Relaxed structures: Pmn21 Te2SO7(010) on P63/mmc BaAgSb(11-20)

2 cells of Te2SO7(010) on 1 of BaAgSb(11-20), with [100] along [1-100]; the film is strained by +0.1% and −4.9% in the plane and +2.4% along its normal. The learned potential PET-MAD placed the film on the substrate, for up to three pairs of terminations. DFT then relaxed up to 6 Å on each side of the interface, with the rest of the substrate held and the rest of the film rigid, and the same atoms of each slab alone.

The strained slab of Pmn21 Te2SO7(010) alone (84 O, 12 S and 24 Te atoms), relaxed in r2SCAN+rVV10:
120
Lattice="8.3902 0 0 0 9.2083 0 0 0 38.4" pbc="T T F"
O 8.369 2.445 7.54
O 8.37 7.048 7.538
S 8.368 1.803 8.802
S 8.368 6.407 8.802
O 1.199 0.949 9.012
O 7.145 0.949 9.007
O 1.2 5.553 9.011
O 7.145 5.553 9.007
O 8.365 2.804 9.964
O 8.366 7.407 9.964
Te 1.689 4.332 10.788
Te 6.653 4.323 10.773
Te 1.689 8.936 10.788
Te 6.653 8.927 10.773
O 8.361 0.344 11.376
O 5.896 1.336 11.439
O 8.362 4.948 11.377
O 5.896 5.941 11.438
O 2.431 5.953 11.45
O 2.431 1.349 11.45
O 6.599 3.644 12.666
O 1.745 3.655 12.681
O 6.598 8.249 12.666
O 1.745 8.26 12.681
O 4.172 2.646 12.845
O 4.172 7.252 12.845
Te 2.426 2.019 13.35
Te 5.918 2.007 13.332
Te 2.426 6.623 13.35
Te 5.918 6.612 13.331
O 4.19 0.469 14.443
O 4.19 5.073 14.443
O 8.366 2.235 14.489
O 8.366 6.841 14.49
O 2.938 3.18 15.278
O 5.386 3.155 15.282
O 2.938 7.784 15.278
O 5.386 7.759 15.282
S 4.172 4.002 15.452
S 4.172 8.606 15.452
S 8.373 1.689 15.852
S 8.373 6.293 15.852
O 1.198 0.842 16.011
O 7.139 0.869 16.028
O 1.198 5.446 16.011
O 7.139 5.473 16.028
O 4.157 4.555 16.81
O 4.157 9.159 16.81
O 8.381 2.763 16.86
O 8.381 7.368 16.86
Te 6.605 4.323 17.909
Te 6.605 8.927 17.909
Te 1.72 4.306 17.973
Te 1.72 8.91 17.973
O 8.337 0.283 18.459
O 5.955 1.413 18.526
O 8.337 4.887 18.459
O 5.955 6.017 18.526
O 2.245 1.429 18.586
O 2.245 6.033 18.586
O 6.447 3.731 19.822
O 6.447 8.335 19.822
O 1.76 3.721 19.879
O 1.76 8.325 19.879
O 4.146 2.585 19.952
O 4.146 7.189 19.952
Te 5.921 2.003 20.433
Te 5.921 6.607 20.433
Te 2.41 2.027 20.495
Te 2.41 6.632 20.495
O 4.19 0.469 21.542
O 4.19 5.073 21.542
O 8.357 2.24 21.594
O 8.357 6.845 21.594
O 2.938 3.18 22.377
O 5.386 3.155 22.381
O 2.938 7.784 22.377
O 5.386 7.759 22.381
S 4.172 4.002 22.551
S 4.172 8.606 22.551
S 8.373 1.689 22.951
S 8.373 6.293 22.951
O 1.198 0.842 23.11
O 7.139 0.869 23.127
O 1.198 5.446 23.11
O 7.139 5.473 23.127
O 4.157 4.555 23.909
O 4.157 9.159 23.909
O 8.381 2.763 23.959
O 8.381 7.368 23.959
Te 1.724 4.298 25.076
Te 6.61 4.335 25.051
Te 1.724 8.902 25.076
Te 6.61 8.94 25.051
O 8.367 0.356 25.55
O 8.367 4.961 25.55
O 2.416 1.329 25.743
O 5.937 1.376 25.71
O 2.416 5.933 25.743
O 5.937 5.98 25.71
O 4.162 2.651 27.043
O 1.683 3.627 26.977
O 6.619 3.675 26.964
O 4.162 7.255 27.043
O 1.683 8.232 26.977
O 6.619 8.279 26.964
Te 2.451 2.009 27.649
Te 5.891 2.041 27.626
Te 2.451 6.614 27.649
Te 5.891 6.645 27.626
O 4.172 0.496 28.484
O 4.172 5.1 28.484
O 2.943 3.237 29.414
O 5.398 3.236 29.407
O 2.943 7.842 29.414
O 5.398 7.84 29.407
S 4.172 4.089 29.621
S 4.172 8.693 29.621
O 4.176 0.092 30.901
O 4.176 4.696 30.901
